Relaxed structures: MgTiO3

In MgTiO3, one Ti atom in 8 was replaced by Na or Au. All runs used one cell of 40 atoms, in which the atoms and the lattice relaxed.

Na substituting for Ti in MgTiO3 (R3c), 1 in 8, spin-polarized, relaxed in r2SCAN:
{"group": "R3", "cell": {"a": 10.202, "c": 13.994}, "sites": [["Mg", "3a", 0, 0, 0.4981], ["Mg", "3a", 0, 0, 0.9902], ["Mg", "9b", 0.0071, 0.5013, 0.9961], ["Mg", "9b", 0.1612, 0.3337, 0.8339], ["Na", "3a", 0, 0, 0.7884], ["O", "9b", 0.0142, 0.3463, 0.7312], ["O", "9b", 0.0185, 0.6724, 0.2205], ["O", "9b", 0.0237, 0.1727, 0.2251], ["O", "9b", 0.0256, 0.8146, 0.7228], ["O", "9b", 0.15, 0.6743, 0.725], ["O", "9b", 0.1585, 0.1425, 0.3913], ["O", "9b", 0.1595, 0.483, 0.231], ["O", "9b", 0.1665, 0.0089, 0.9014], ["Ti", "3a", 0, 0, 0.2838], ["Ti", "9b", 0.1651, 0.8314, 0.614], ["Ti", "9b", 0.1659, 0.8294, 0.1183]]}

Na substituting for Ti in MgTiO3 (R3c), 1 in 8, spin-polarized, relaxed in PBEsol:
{"group": "R3", "cell": {"a": 10.207, "c": 13.957}, "sites": [["Mg", "3a", 0, 0, 0.4976], ["Mg", "3a", 0, 0, 0.989], ["Mg", "9b", 0.0005, 0.4953, 0.5013], ["Mg", "9b", 0.0063, 0.5028, 0.9976], ["Na", "3a", 0, 0, 0.7852], ["O", "9b", 0.0141, 0.3465, 0.731], ["O", "9b", 0.02, 0.6723, 0.2201], ["O", "9b", 0.0247, 0.173, 0.2248], ["O", "9b", 0.029, 0.8137, 0.7229], ["O", "9b", 0.1491, 0.6727, 0.725], ["O", "9b", 0.1585, 0.1409, 0.3906], ["O", "9b", 0.1596, 0.4822, 0.23], ["O", "9b", 0.1673, 0.0102, 0.9021], ["Ti", "3a", 0, 0, 0.2834], ["Ti", "9b", 0.0022, 0.5031, 0.2813], ["Ti", "9b", 0.1676, 0.8297, 0.1191]]}

Au substituting for Ti in MgTiO3 (R3c), 1 in 8, spin-polarized, relaxed in r2SCAN:
{"group": "R3", "cell": {"a": 10.182, "c": 13.791}, "sites": [["Au", "3a", 0, 0, 0.7969], ["Mg", "3a", 0, 0, 0.002], ["Mg", "3a", 0, 0, 0.4979], ["Mg", "9b", 0.003, 0.4997, 0.9983], ["Mg", "9b", 0.1672, 0.8311, 0.8316], ["O", "9b", 0.0209, 0.8353, 0.7231], ["O", "9b", 0.0214, 0.3482, 0.7255], ["O", "9b", 0.0215, 0.6735, 0.2242], ["O", "9b", 0.0218, 0.1731, 0.2252], ["O", "9b", 0.152, 0.6714, 0.7258], ["O", "9b", 0.1533, 0.4799, 0.2256], ["O", "9b", 0.1599, 0.144, 0.3914], ["O", "9b", 0.1627, 0.01, 0.8953], ["Ti", "3a", 0, 0, 0.2844], ["Ti", "9b", 0.0082, 0.5072, 0.287], ["Ti", "9b", 0.1667, 0.3336, 0.1174]]}

Au substituting for Ti in MgTiO3 (R3c), 1 in 8, spin-polarized, relaxed in PBEsol:
{"group": "R3", "cell": {"a": 10.183, "c": 13.746}, "sites": [["Au", "3a", 0, 0, 0.7973], ["Mg", "3a", 0, 0, 0.0029], ["Mg", "3a", 0, 0, 0.4986], ["Mg", "9b", 0.003, 0.4997, 0.9991], ["Mg", "9b", 0.1672, 0.8309, 0.8324], ["O", "9b", 0.0215, 0.8364, 0.7231], ["O", "9b", 0.0225, 0.3496, 0.7249], ["O", "9b", 0.0226, 0.6733, 0.2238], ["O", "9b", 0.023, 0.173, 0.2247], ["O", "9b", 0.1507, 0.6715, 0.7254], ["O", "9b", 0.1522, 0.4787, 0.2251], ["O", "9b", 0.1599, 0.1429, 0.3909], ["O", "9b", 0.1629, 0.0107, 0.8953], ["Ti", "3a", 0, 0, 0.2846], ["Ti", "9b", 0.0082, 0.5071, 0.2874], ["Ti", "9b", 0.1668, 0.8331, 0.1177]]}
